Relaxed structures: Sr8Bi4OF2

In Sr8Bi4OF2, one Bi atom in 8 (14-fold site) was replaced by Ge, Se or Sn. All runs used one cell of 30 atoms, in which the atoms and the lattice relaxed.

Sr8Bi4OF2 (I4/mmm), relaxed in r2SCAN:
{"group": "I4/mmm", "cell": {"a": 4.981, "c": 36.37}, "sites": [["Bi", "4e", 0, 0, 0.1779], ["Bi", "4e", 0, 0, 0.4328], ["F", "4e", 0, 0, 0.2711], ["O", "2a", 0, 0, 0], ["Sr", "4c", 0, 0.5, 0], ["Sr", "4d", 0, 0.5, 0.25], ["Sr", "4e", 0, 0, 0.0824], ["Sr", "4e", 0, 0, 0.3399]]}

Sr8Bi4OF2 (I4/mmm), relaxed in PBEsol:
{"group": "I4/mmm", "cell": {"a": 4.932, "c": 35.997}, "sites": [["Bi", "4e", 0, 0, 0.1777], ["Bi", "4e", 0, 0, 0.4328], ["F", "4e", 0, 0, 0.271], ["O", "2a", 0, 0, 0], ["Sr", "4c", 0, 0.5, 0], ["Sr", "4d", 0, 0.5, 0.25], ["Sr", "4e", 0, 0, 0.0822], ["Sr", "4e", 0, 0, 0.3399]]}

Sr8Bi4OF2 (I4/mmm), relaxed in r2SCAN+D3(BJ):
{"group": "I4/mmm", "cell": {"a": 4.951, "c": 36.153}, "sites": [["Bi", "4e", 0, 0, 0.1777], ["Bi", "4e", 0, 0, 0.4328], ["F", "4e", 0, 0, 0.2711], ["O", "2a", 0, 0, 0], ["Sr", "4c", 0, 0.5, 0], ["Sr", "4d", 0, 0.5, 0.25], ["Sr", "4e", 0, 0, 0.0825], ["Sr", "4e", 0, 0, 0.3401]]}

Ge substituting for Bi (14-fold site) in Sr8Bi4OF2 (I4/mmm), 1 in 8, spin-polarized, relaxed in r2SCAN:
30
Lattice="-4.951 4.951 0 -4.9511 -4.9511 0 2.4755 2.4755 18.2642" pbc="T T T"
Bi -2.476 -2.476 2.454
Bi -2.476 2.476 2.454
Sr -4.951 0 3.054
Sr 0 0 3.342
Sr -2.476 -2.476 5.881
Sr -2.476 2.476 5.883
Bi -4.951 0 6.483
Ge 0 0 6.584
F -2.476 -2.476 8.36
F -2.476 2.476 8.366
Sr -2.451 -0.001 9.145
Sr -4.952 2.5 9.145
Sr 0.001 2.451 9.145
Sr -2.5 4.952 9.145
F -4.951 0 9.877
F 0 0 9.959
Bi -2.476 -2.476 11.763
Bi -2.476 2.476 11.772
Sr -4.951 0 12.408
Sr 0 0 12.446
Sr -2.476 -2.476 15.316
Sr -2.476 2.476 15.306
Bi -4.951 0 15.783
Bi 0 0 15.798
O -2.476 -2.476 17.911
O -2.476 2.476 18.077
Sr -2.476 -0.011 18.225
Sr -4.962 2.475 18.225
Sr 0.011 2.476 18.225
Sr -2.475 4.963 18.225

Ge substituting for Bi (14-fold site) in Sr8Bi4OF2 (I4/mmm), 1 in 8, spin-polarized, relaxed in PBEsol:
30
Lattice="-4.8971 4.8971 0 -4.8972 -4.8972 0 2.4486 2.4486 18.1153" pbc="T T T"
Bi -2.449 -2.449 2.432
Bi -2.449 2.449 2.433
Sr -4.897 0 3.089
Sr 0 0 3.358
Sr -2.449 -2.449 5.854
Sr -2.449 2.449 5.856
Bi -4.897 0 6.44
Ge 0 0 6.54
F -2.449 -2.449 8.31
F -2.449 2.449 8.315
Sr -2.423 0 9.063
Sr 0 2.423 9.063
Sr -4.898 2.474 9.063
Sr -2.474 4.898 9.063
F -4.897 0 9.789
F 0 0 9.875
Bi -2.449 -2.449 11.679
Bi -2.449 2.449 11.689
Sr -4.897 0 12.292
Sr 0 0 12.334
Sr -2.449 -2.449 15.182
Sr -2.449 2.449 15.194
Bi -4.897 0 15.647
Bi 0 0 15.663
O -2.449 -2.449 17.721
O -2.449 2.449 17.84
Sr -2.449 -0.011 18.074
Sr -4.908 2.448 18.074
Sr 0.011 2.449 18.074
Sr -2.448 4.908 18.074

Ge substituting for Bi (14-fold site) in Sr8Bi4OF2 (I4/mmm), 1 in 8, spin-polarized, relaxed in r2SCAN+D3(BJ):
30
Lattice="-4.9217 4.9217 0 -4.9217 -4.9217 0 2.4609 2.4609 18.1501" pbc="T T T"
Bi -2.461 -2.461 2.442
Bi -2.461 2.461 2.442
Sr -4.922 0 3.026
Sr 0 0 3.315
Sr -2.461 -2.461 5.835
Sr -2.461 2.461 5.838
Bi -4.922 0 6.434
Ge 0 0 6.538
F -2.461 -2.461 8.307
F -2.461 2.461 8.314
Sr -2.436 -0.001 9.084
Sr 0.001 2.436 9.084
Sr -4.922 2.486 9.084
Sr -2.486 4.922 9.084
F -4.922 0 9.814
F 0 0 9.898
Bi -2.461 -2.461 11.695
Bi -2.461 2.461 11.705
Sr -4.922 0 12.335
Sr 0 0 12.373
Sr -2.461 -2.461 15.212
Sr -2.461 2.461 15.205
Bi -4.922 0 15.683
Bi 0 0 15.699
O -2.461 -2.461 17.807
O -2.461 2.461 17.981
Sr -2.462 -0.012 18.116
Sr -4.934 2.46 18.116
Sr 0.012 2.462 18.116
Sr -2.46 4.934 18.116

Se substituting for Bi (14-fold site) in Sr8Bi4OF2 (I4/mmm), 1 in 8, relaxed in r2SCAN:
30
Lattice="-4.9507 4.9507 0 -4.9496 -4.9496 0 2.4748 2.4748 18.2068" pbc="T T T"
Sr -4.95 -2.475 0.066
Sr -7.425 0.001 0.066
Sr -2.475 0 0.066
Sr -4.951 2.476 0.066
O -4.95 0.001 0.304
O 0 0 0.378
Bi -2.475 -2.475 2.502
Bi -2.475 2.475 2.502
Sr -4.95 0.001 2.946
Sr 0 0 2.957
Sr -2.475 -2.475 5.793
Sr -2.475 2.475 5.793
Bi -4.95 0.001 6.434
Se 0 0 6.589
F -2.475 -2.475 8.253
F -2.475 2.475 8.255
Sr -4.95 -2.472 9.072
Sr -7.422 0 9.072
Sr -2.478 0.001 9.072
Sr -4.95 2.473 9.072
F -4.95 0.001 9.839
F 0 0 9.774
Bi -2.475 -2.475 11.653
Bi -2.475 2.475 11.66
Sr -4.95 0.001 12.343
Sr 0 0 12.325
Sr -2.475 -2.475 15.031
Sr -2.475 2.475 15.062
Bi -4.95 0.001 15.771
Bi 0 0 15.764

Se substituting for Bi (14-fold site) in Sr8Bi4OF2 (I4/mmm), 1 in 8, relaxed in PBEsol:
30
Lattice="-4.901 4.901 0 -4.9 -4.9 0 2.45 2.45 18.0231" pbc="T T T"
Sr -4.9 -2.451 0.067
Sr -7.352 0.001 0.067
Sr -2.449 0 0.067
Sr -4.901 2.452 0.067
O -4.901 0.001 0.32
O 0 0 0.396
Bi -2.45 -2.45 2.476
Bi -2.451 2.451 2.476
Sr -4.901 0.001 2.91
Sr 0 0 2.937
Sr -2.45 -2.45 5.732
Sr -2.451 2.451 5.732
Bi -4.901 0.001 6.362
Se 0 0 6.519
F -2.45 -2.45 8.174
F -2.451 2.451 8.175
Sr -4.901 -2.448 8.975
Sr -7.349 0 8.975
Sr -2.452 0.001 8.975
Sr -4.9 2.449 8.975
F -4.901 0.001 9.734
F 0 0 9.67
Bi -2.45 -2.45 11.534
Bi -2.451 2.451 11.543
Sr -4.901 0.001 12.217
Sr 0 0 12.202
Sr -2.45 -2.45 14.879
Sr -2.451 2.451 14.91
Bi -4.901 0.001 15.609
Bi 0 0 15.602

Se substituting for Bi (14-fold site) in Sr8Bi4OF2 (I4/mmm), 1 in 8, relaxed in r2SCAN+D3(BJ):
30
Lattice="-4.9192 4.9192 0 -4.9184 -4.9184 0 2.4592 2.4592 18.0882" pbc="T T T"
Sr -4.918 -2.46 0.061
Sr -7.38 0.001 0.061
Sr -2.458 0 0.061
Sr -4.919 2.461 0.061
O -4.919 0 0.288
O 0 0 0.367
Bi -2.459 -2.459 2.487
Bi -2.46 2.46 2.487
Sr -4.919 0 2.931
Sr 0 0 2.957
Sr -2.459 -2.459 5.751
Sr -2.46 2.46 5.751
Bi -4.919 0 6.388
Se 0 0 6.527
F -2.459 -2.459 8.201
F -2.46 2.46 8.202
Sr -4.919 -2.456 9.014
Sr -7.375 0 9.014
Sr -2.463 0.001 9.014
Sr -4.919 2.456 9.014
F 0 0 9.706
F -4.919 0 9.777
Bi -2.459 -2.459 11.584
Bi -2.46 2.46 11.592
Sr -4.919 0 12.272
Sr 0 0 12.254
Sr -2.459 -2.459 14.942
Sr -2.46 2.46 14.975
Bi -4.919 0 15.664
Bi 0 0 15.656

Sn substituting for Bi (14-fold site) in Sr8Bi4OF2 (I4/mmm), 1 in 8, spin-polarized, relaxed in r2SCAN:
30
Lattice="-4.9648 4.9648 0 -4.9648 -4.9648 0 2.4824 2.4824 18.3428" pbc="T T T"
Bi -2.482 -2.482 2.438
Bi -2.482 2.482 2.438
Sr -4.965 0 3.112
Sr 0 0 3.18
Sr -2.482 -2.482 5.91
Sr -2.482 2.482 5.91
Bi -4.965 0 6.54
Sn 0 0 6.554
F -2.482 -2.482 8.423
F -2.482 2.482 8.425
Sr -2.469 0 9.225
Sr -4.965 2.496 9.225
Sr 0 2.469 9.225
Sr -2.496 4.965 9.225
F -4.965 0 9.949
F 0 0 10.019
Bi -2.482 -2.482 11.834
Bi -2.482 2.482 11.838
Sr -4.965 0 12.485
Sr 0 0 12.511
Sr -2.482 -2.482 15.384
Sr -2.482 2.482 15.382
Bi -4.965 0 15.85
Bi 0 0 15.861
O -2.482 -2.482 18.021
O -2.482 2.482 18.075
Sr -2.483 -0.004 18.283
Sr -4.969 2.482 18.283
Sr 0.004 2.483 18.283
Sr -2.482 4.969 18.283

Sn substituting for Bi (14-fold site) in Sr8Bi4OF2 (I4/mmm), 1 in 8, spin-polarized, relaxed in PBEsol:
30
Lattice="-4.9113 4.9113 0 -4.9114 -4.9114 0 2.4557 2.4557 18.1833" pbc="T T T"
Bi -2.456 -2.456 2.418
Bi -2.456 2.456 2.418
Sr -4.911 0 3.12
Sr 0 0 3.189
Sr -2.456 -2.456 5.875
Sr -2.456 2.456 5.876
Bi -4.911 0 6.489
Sn 0 0 6.505
F -2.456 -2.456 8.363
F -2.456 2.456 8.365
Sr -2.442 0 9.138
Sr 0 2.442 9.138
Sr -4.912 2.47 9.138
Sr -2.47 4.912 9.138
F -4.911 0 9.855
F 0 0 9.926
Bi -2.456 -2.456 11.741
Bi -2.456 2.456 11.745
Sr -4.911 0 12.365
Sr 0 0 12.393
Sr -2.456 -2.456 15.248
Sr -2.456 2.456 15.251
Bi -4.911 0 15.707
Bi 0 0 15.719
O -2.456 -2.456 17.821
O -2.456 2.456 17.868
Sr -2.456 -0.004 18.123
Sr -4.915 2.455 18.123
Sr 0.004 2.456 18.123
Sr -2.455 4.915 18.123

Sn substituting for Bi (14-fold site) in Sr8Bi4OF2 (I4/mmm), 1 in 8, spin-polarized, relaxed in r2SCAN+D3(BJ):
30
Lattice="-4.9357 4.9357 0 -4.9357 -4.9357 0 2.4678 2.4678 18.223" pbc="T T T"
Bi -2.468 -2.468 2.426
Bi -2.468 2.468 2.426
Sr -4.936 0 3.076
Sr 0 0 3.147
Sr -2.468 -2.468 5.859
Sr -2.468 2.468 5.86
Bi -4.936 0 6.488
Sn 0 0 6.504
F -2.468 -2.468 8.365
F -2.468 2.468 8.367
Sr -2.454 0 9.162
Sr -4.936 2.481 9.162
Sr 0 2.454 9.162
Sr -2.481 4.936 9.162
F -4.936 0 9.884
F 0 0 9.953
Bi -2.468 -2.468 11.763
Bi -2.468 2.468 11.766
Sr -4.936 0 12.408
Sr 0 0 12.435
Sr -2.468 -2.468 15.276
Sr -2.468 2.468 15.272
Bi -4.936 0 15.746
Bi 0 0 15.758
O -2.468 -2.468 17.921
O -2.468 2.468 17.984
Sr -2.468 -0.004 18.171
Sr -4.94 2.467 18.171
Sr 0.004 2.468 18.171
Sr -2.467 4.94 18.171
